Relaxed crystal structures

Ga3AlSe4 (P3m1), relaxed in r2SCAN:
{"group": "P3m1", "cell": {"a": 3.769, "c": 16.736}, "sites": [["Ga", "1a", 0, 0, 0.0736], ["Ga", "1a", 0, 0, 0.9278], ["Se", "1c", "2/3", "1/3", 0.1424], ["Se", "1c", "2/3", "1/3", 0.8587], ["Ga", "1c", "2/3", "1/3", 0.426], ["Al", "1c", "2/3", "1/3", 0.5749], ["Se", "1b", "1/3", "2/3", 0.3563], ["Se", "1b", "1/3", "2/3", 0.6421]]}

In3GaSe4 (P3m1), relaxed in r2SCAN:
{"group": "P3m1", "cell": {"a": 3.971, "c": 17.27}, "sites": [["In", "1a", 0, 0, 0.0813], ["In", "1a", 0, 0, 0.9195], ["Se", "1c", "2/3", "1/3", 0.1564], ["Se", "1c", "2/3", "1/3", 0.8442], ["In", "1c", "2/3", "1/3", 0.4299], ["Ga", "1c", "2/3", "1/3", 0.582], ["Se", "1b", "1/3", "2/3", 0.3549], ["Se", "1b", "1/3", "2/3", 0.6441]]}

In3AlSe4 (P3m1), relaxed in r2SCAN:
{"group": "P3m1", "cell": {"a": 3.965, "c": 17.318}, "sites": [["In", "1a", 0, 0, 0.0808], ["In", "1a", 0, 0, 0.9195], ["Se", "1c", "2/3", "1/3", 0.1556], ["Se", "1c", "2/3", "1/3", 0.8439], ["In", "1c", "2/3", "1/3", 0.4284], ["Al", "1c", "2/3", "1/3", 0.5827], ["Se", "1b", "1/3", "2/3", 0.3527], ["Se", "1b", "1/3", "2/3", 0.6425]]}

CaY3Se4 (Pm-3m), relaxed in r2SCAN:
{"group": "Pm-3m", "cell": {"a": 5.787}, "sites": [["Ca", "1a", 0, 0, 0], ["Y", "3c", 0, 0.5, 0.5], ["Se", "1b", 0.5, 0.5, 0.5], ["Se", "3d", 0.5, 0, 0]]}

LiSc3Se4 (R-3m), relaxed in r2SCAN:
{"group": "R-3m", "cell": {"a": 3.857, "c": 38.142}, "sites": [["Li", "3a", 0, 0, 0], ["Sc", "3b", 0, 0, 0.5], ["Sc", "6c", 0, 0, 0.2502], ["Se", "6c", 0, 0, 0.1252], ["Se", "6c", 0, 0, 0.3766]]}

LuSc3Se4 (Pm-3m), relaxed in r2SCANh:
{"group": "Pm-3m", "cell": {"a": 5.497}, "sites": [["Lu", "1a", 0, 0, 0], ["Sc", "3c", 0, 0.5, 0.5], ["Se", "1b", 0.5, 0.5, 0.5], ["Se", "3d", 0.5, 0, 0]]}

LiSc3Se4 (I4/mmm), relaxed in r2SCAN:
{"group": "I4/mmm", "cell": {"a": 5.44, "c": 10.906}, "sites": [["Li", "2a", 0, 0, 0], ["Sc", "2b", 0, 0, 0.5], ["Sc", "4d", 0, 0.5, 0.25], ["Se", "4c", 0, 0.5, 0], ["Se", "4e", 0, 0, 0.2479]]}

LiY3Se4 (I4/mmm), relaxed in LAK:
{"group": "I4/mmm", "cell": {"a": 5.787, "c": 11.592}, "sites": [["Li", "2a", 0, 0, 0], ["Y", "2b", 0, 0, 0.5], ["Y", "4d", 0, 0.5, 0.25], ["Se", "4c", 0, 0.5, 0], ["Se", "4e", 0, 0, 0.2437]]}

LiLa3Se4 (I4/mmm), relaxed in LAK:
{"group": "I4/mmm", "cell": {"a": 6.13, "c": 12.23}, "sites": [["Li", "2a", 0, 0, 0], ["La", "2b", 0, 0, 0.5], ["La", "4d", 0, 0.5, 0.25], ["Se", "4c", 0, 0.5, 0], ["Se", "4e", 0, 0, 0.2415]]}

NaY3Se4 (I4/mmm), relaxed in r2SCAN:
{"group": "I4/mmm", "cell": {"a": 5.765, "c": 11.586}, "sites": [["Na", "2a", 0, 0, 0], ["Y", "2b", 0, 0, 0.5], ["Y", "4d", 0, 0.5, 0.25], ["Se", "4c", 0, 0.5, 0], ["Se", "4e", 0, 0, 0.2498]]}

NaY3Se4 (Cmmm), relaxed in r2SCAN:
{"group": "Cmmm", "cell": {"a": 8.218, "b": 11.565, "c": 4.076}, "sites": [["Na", "2a", 0, 0, 0], ["Y", "2b", 0.5, 0, 0], ["Y", "4f", 0.25, 0.25, 0.5], ["Se", "4h", 0.2536, 0, 0.5], ["Se", "4i", 0, 0.25, 0]]}

NaY3Se4 (R-3m), relaxed in r2SCAN:
{"group": "R-3m", "cell": {"a": 4.097, "c": 40.712}, "sites": [["Na", "3a", 0, 0, 0], ["Y", "3b", 0, 0, 0.5], ["Y", "6c", 0, 0, 0.2484], ["Se", "6c", 0, 0, 0.1258], ["Se", "6c", 0, 0, 0.3791]]}

NaY3Se4 (Pm-3m), relaxed in r2SCAN:
{"group": "Pm-3m", "cell": {"a": 5.77}, "sites": [["Na", "1a", 0, 0, 0], ["Y", "3c", 0, 0.5, 0.5], ["Se", "1b", 0.5, 0.5, 0.5], ["Se", "3d", 0.5, 0, 0]]}
